Relaxed surfaces of Cu2ZnSiTe2S2 (Fmm2)

Miller indices refer to the conventional cell with roughly a = 7.9 Å, b = 8.0 Å, c = 11.1 Å. A slab's termination, or an adsorbate's site, needn't be the most stable one. Unless it was free, the lattice is the bulk crystal's, which may come from another functional.

A (100) slab (6 Cu, 6 S, 3 Si, 6 Te and 3 Zn atoms), relaxed in r2SCAN+rVV10:
24
Lattice="6.8455 0 0 -2.1523 6.4983 0 0 0 25.9793" pbc="T T F"
S -1.268 5.559 7.23
Cu 0.677 1.124 7.54
Te 2.21 5.824 8.69
Si -0.239 5.308 9.019
Te -0.087 2.766 9.09
Zn 4.542 1.631 9.714
Cu 3.452 5.135 10.843
S -1.21 5.915 10.904
Cu 1.205 1.683 11.011
S 3.237 2.757 11.234
Si 4.274 2.006 12.99
Te -0.146 2.626 12.99
Zn -0.208 5.23 12.99
Te 2.288 5.99 12.99
S 3.237 2.757 14.746
Cu 1.205 1.683 14.968
Cu 3.452 5.135 15.136
S -1.21 5.915 15.075
Zn 4.542 1.631 16.265
Te -0.087 2.766 16.889
Si -0.239 5.308 16.961
Te 2.21 5.824 17.29
Cu 0.677 1.124 18.439
S -1.268 5.559 18.749

A (111) slab (6 Cu, 6 S, 3 Si, 6 Te and 3 Zn atoms), relaxed in r2SCAN+rVV10 with the first 10 atoms held:
24
Lattice="5.5967 0 0 -2.7266 6.2147 0 0 0 28.6744" pbc="T T F"
Te 1.331 1.616 11.552
Zn 2.727 5.776 12.126
S -1.397 3.991 12.919
Cu 2.655 2.437 13.576
Te 3.978 0.322 14.119
Si -0.144 4.537 14.634
S 1.11 2.833 15.216
Cu -0.215 1.178 16.074
Te -1.539 5.312 16.548
Zn 2.583 3.257 17.122
S 1.478 0.117 8.089
Zn 1.077 2.587 8.626
Te 3.998 2.707 8.655
Cu 2.936 4.931 9.09
Si 2.754 0.687 9.67
S 1.189 5.232 10.397
Cu -0.319 3.498 10.862
S 4.019 1.52 17.84
Cu -0.196 6.165 18.567
Te 1.08 4.027 19.118
Si -0.381 1.981 19.663
S 0.97 0.407 20.122
Cu 3.117 4.585 20.52
Te 3.866 2.521 21.633

A (111) slab (6 Cu, 6 S, 3 Si, 6 Te and 3 Zn atoms), relaxed in r2SCAN+rVV10 with the first 10 atoms held:
24
Lattice="5.5967 0 0 -2.7266 6.2147 0 0 0 28.6744" pbc="T T F"
Te 1.331 1.616 11.552
Zn 2.727 5.776 12.126
S -1.397 3.991 12.919
Cu 2.655 2.437 13.576
Te 3.978 0.322 14.119
Si -0.144 4.537 14.634
S 1.11 2.833 15.216
Cu -0.215 1.178 16.074
Te -1.539 5.312 16.548
Zn 2.583 3.257 17.122
S 1.48 0.099 8.091
Zn 1.152 2.67 8.591
Te 4.055 2.684 8.646
Cu 2.92 4.876 9.061
Si 2.748 0.681 9.661
S 1.199 5.234 10.4
Cu -0.318 3.502 10.866
S 4.02 1.52 17.841
Cu -0.198 6.167 18.563
Te 1.079 4.03 19.119
Si -0.383 1.982 19.662
S 0.971 0.411 20.122
Cu 3.116 4.59 20.519
Te 3.862 2.524 21.633

A (001) slab (6 Cu, 6 S, 3 Si, 6 Te and 3 Zn atoms), relaxed in r2SCAN+rVV10 with the first 12 atoms held:
24
Lattice="5.5967 0 0 -0.1435 5.5949 0 0 0 30.9086" pbc="T T F"
Cu 2.798 0 12.68
Cu -0.072 2.797 12.68
S 1.254 1.286 13.771
S 4.2 4.309 13.771
Si 0 0 15.031
Zn 2.727 2.797 15.008
Te 4.201 1.36 16.584
Te 1.252 4.235 16.584
Cu 2.798 0 18.229
Cu -0.072 2.797 18.229
S 1.473 1.511 19.32
S 3.98 4.084 19.32
Cu -0.072 2.797 8.057
S 1.58 1.456 8.169
S 3.873 4.139 8.169
Zn 0 0 9.423
Si 2.727 2.797 9.454
Te 4.122 1.437 11.041
Te 1.331 4.158 11.041
Zn 0 0 20.602
Si 2.727 2.797 20.561
Te 3.875 1.237 22.172
Te 1.578 4.358 22.172
Cu -0.072 2.797 22.692

A (101) slab (8 Cu, 8 S, 4 Si, 8 Te and 4 Zn atoms), relaxed in r2SCAN+rVV10 with the first 10 atoms held:
32
Lattice="6.7866 0 0 0 8.0158 0 0 0 26.9313" pbc="T T F"
Zn 4.193 0 12.505
Si 4.212 4.008 12.518
Cu 1.165 2.004 12.762
Cu 1.165 6.012 12.762
S 2.148 4.008 13.262
Te 5.483 2.059 13.413
Te 5.483 5.957 13.413
S 1.968 0 13.519
Si 1.964 0 15.713
Zn 1.945 4.008 15.699
S 5.987 0 7.148
Si 6.297 0 9.085
Cu 3.422 1.962 9.919
Cu 3.422 6.054 9.919
Zn 6.443 4.008 9.972
Te 0.949 1.872 10.106
Te 0.949 6.144 10.106
S 4.364 0 10.184
S 4.168 4.008 10.335
Cu 5.656 2.031 15.968
Cu 5.656 5.985 15.968
S 6.682 0 16.389
Te 3.202 1.937 16.693
S 6.503 4.008 16.727
Te 3.202 6.079 16.693
Zn 0.249 0 18.662
Si 6.256 4.008 18.911
Cu 2.753 2.597 19.068
Cu 2.753 5.419 19.068
S 4.288 4.008 19.759
Te 0.549 2.069 20.135
Te 0.549 5.946 20.135
